Relaxed surfaces of Cs2AuI (Fm-3m)

Miller indices refer to the conventional cell with roughly a = 8.9 Å. A slab's termination, or an adsorbate's site, needn't be the most stable one. Unless it was free, the lattice is the bulk crystal's, which may come from another functional.

A (321) slab (9 Au, 18 Cs and 9 I atoms), relaxed in r2SCAN:
36
Lattice="10.9503 0 0 3.6501 13.6574 0 0 0 25.9382" pbc="T T F"
I 1.56 4.236 8.03
Cs 10.673 7.731 8.089
Cs 3.456 0.809 8.334
Au 8.901 11.066 8.441
I 7.245 6.844 9.267
Cs 9.085 3.399 9.434
Cs 5.536 10.335 9.46
Au 0.089 0.059 9.621
Cs 3.721 6.102 10.518
I 12.877 9.59 10.459
Au 5.56 2.716 10.626
Cs 11.068 13.006 10.566
Cs 1.749 2.515 11.778
Au 10.864 5.908 11.784
Cs 9.095 9.302 11.844
I 7.285 12.757 11.828
Cs 7.314 5.422 12.933
I 9.125 1.951 12.969
Au 5.475 8.78 12.969
Cs 3.636 12.138 13.006
I 3.665 4.803 14.11
Cs 12.805 8.258 14.095
Cs 5.551 1.388 14.16
Au 11.036 11.652 14.154
Au 1.74 1.186 15.312
Cs 10.833 4.554 15.373
Cs 7.23 11.458 15.42
I 9.024 7.969 15.479
Au 7.211 3.843 16.318
Cs 9.165 0.503 16.504
Cs 5.414 7.225 16.478
I 3.705 10.716 16.671
Au 2.049 6.494 17.497
Cs 3.844 3.093 17.604
Cs 11.228 9.829 17.849
I 9.39 13.324 17.908

A (110) slab (5 Au, 10 Cs and 5 I atoms), relaxed in r2SCAN:
20
Lattice="6.3222 0 0 0 8.9409 0 0 0 29.0243" pbc="T T F"
I 0 4.47 8.046
Cs 3.161 2.199 8.248
Cs 3.161 6.742 8.248
Au 0 0 8.423
Cs 0 2.26 11.324
Au 3.161 4.47 11.275
Cs 0 6.681 11.324
I 3.161 0 11.379
Au 0 0 14.512
Cs 3.161 2.231 14.512
I 0 4.47 14.512
Cs 3.161 6.71 14.512
I 3.161 0 17.646
Cs 0 2.26 17.7
Au 3.161 4.47 17.749
Cs 0 6.681 17.7
Au 0 0 20.601
Cs 3.161 2.199 20.776
Cs 3.161 6.742 20.776
I 0 4.47 20.978

A (111) slab (6 Au, 12 Cs and 6 I atoms), relaxed in r2SCAN:
24
Lattice="6.3222 0 0 0 10.9503 0 0 0 31.866" pbc="T T F"
Au 0 0.003 8.488
Cs 3.161 9.449 9.206
Cs 0 3.364 9.39
I 0 7.116 10.504
I 3.161 1.977 10.823
Cs 0 10.854 12.044
Cs 3.161 5.553 12.176
Au 3.161 9.126 13.285
Au 0 3.661 13.387
Cs 3.161 1.826 14.643
Cs 0 7.295 14.579
I 0 0 15.933
I 3.161 5.475 15.933
Cs 3.161 9.124 17.223
Cs 0 3.655 17.287
Au 0 7.289 18.479
Au 3.161 1.825 18.581
Cs 3.161 5.397 19.69
Cs 0 0.096 19.823
I 3.161 8.973 21.043
I 0 3.834 21.362
Cs 0 7.586 22.476
Cs 3.161 1.501 22.66
Au 0 10.948 23.378

A (331) slab (14 Au, 28 Cs and 14 I atoms), relaxed in r2SCAN:
56
Lattice="12.6443 0 0 3.1611 13.7788 0 0 0 30.7382" pbc="T T F"
Au 3.159 13.678 8.458
Cs 6.037 11.708 8.653
Cs 12.919 11.712 8.657
I 9.484 9.736 8.97
I 3.15 9.28 9.083
Cs 12.572 7.237 9.772
Cs 6.389 7.291 9.793
Au 9.441 5.203 10.442
Au 3.209 5.147 10.459
Cs 12.674 2.784 10.555
Cs 6.305 3.036 10.838
I 3.306 0.685 11.199
I 9.342 0.712 11.193
Cs 3.153 12.325 11.77
Cs 9.493 12.222 11.919
Au 6.317 10.135 12.224
Au 12.648 10.123 12.218
Cs 3.153 7.97 12.771
Cs 9.491 8.016 12.771
I 12.622 5.786 13.293
I 6.346 5.85 13.371
Cs 3.136 3.625 13.805
Cs 9.507 3.606 13.818
Au 12.639 1.421 14.265
Au 6.329 1.456 14.333
Cs 6.33 13.064 14.815
Cs 12.637 13.1 14.844
I 3.152 10.895 15.323
I 9.492 10.861 15.415
Cs 6.315 8.692 15.924
Cs 12.651 8.656 15.895
Au 3.154 6.521 16.406
Au 9.489 6.557 16.473
Cs 6.347 4.352 16.933
Cs 12.621 4.371 16.921
I 3.137 2.127 17.368
I 9.505 2.191 17.445
Cs 6.33 0.007 17.967
Cs 3.153 13.74 17.968
Au 6.328 11.621 18.514
Au 12.641 11.633 18.521
Cs 3.151 9.534 18.819
Cs 9.491 9.431 18.969
I 6.177 7.292 19.539
I 12.785 7.265 19.545
Cs 3.179 4.941 19.9
Cs 9.454 5.193 20.183
Au 6.275 2.831 20.28
Au 12.686 2.774 20.296
Cs 3.094 0.686 20.945
Cs 9.555 0.74 20.966
I 9.494 12.476 21.656
I 3.16 12.02 21.768
Cs 6.607 10.048 22.085
Cs 12.369 10.044 22.081
Au 9.485 8.078 22.28

A (211) slab (7 Au, 14 Cs and 7 I atoms), relaxed in r2SCAN:
28
Lattice="6.3222 0 0 0 15.486 0 0 0 27.3303" pbc="T T F"
I 3.161 12.638 8.047
Cs 3.161 8.705 8.157
Cs 3.161 1.04 8.326
Au 3.161 4.869 8.454
I 0 7.864 9.925
Cs 0 3.991 10.022
Cs 0 11.809 9.99
Au 0 0.161 10.095
Au 3.161 10.324 11.805
Cs 3.161 14.147 11.842
I 3.161 2.532 11.871
Cs 3.161 6.432 11.854
Cs 0 9.031 13.61
Cs 0 1.293 13.72
Au 0 5.162 13.665
I 0 12.905 13.665
Au 3.161 0 15.525
Cs 3.161 3.892 15.476
I 3.161 7.792 15.459
Cs 3.161 11.663 15.489
Au 0 10.163 17.235
Cs 0 6.333 17.309
Cs 0 14.001 17.34
I 0 2.46 17.406
Au 3.161 5.455 18.877
Cs 3.161 9.284 19.005
Cs 3.161 1.619 19.174
I 3.161 13.172 19.283
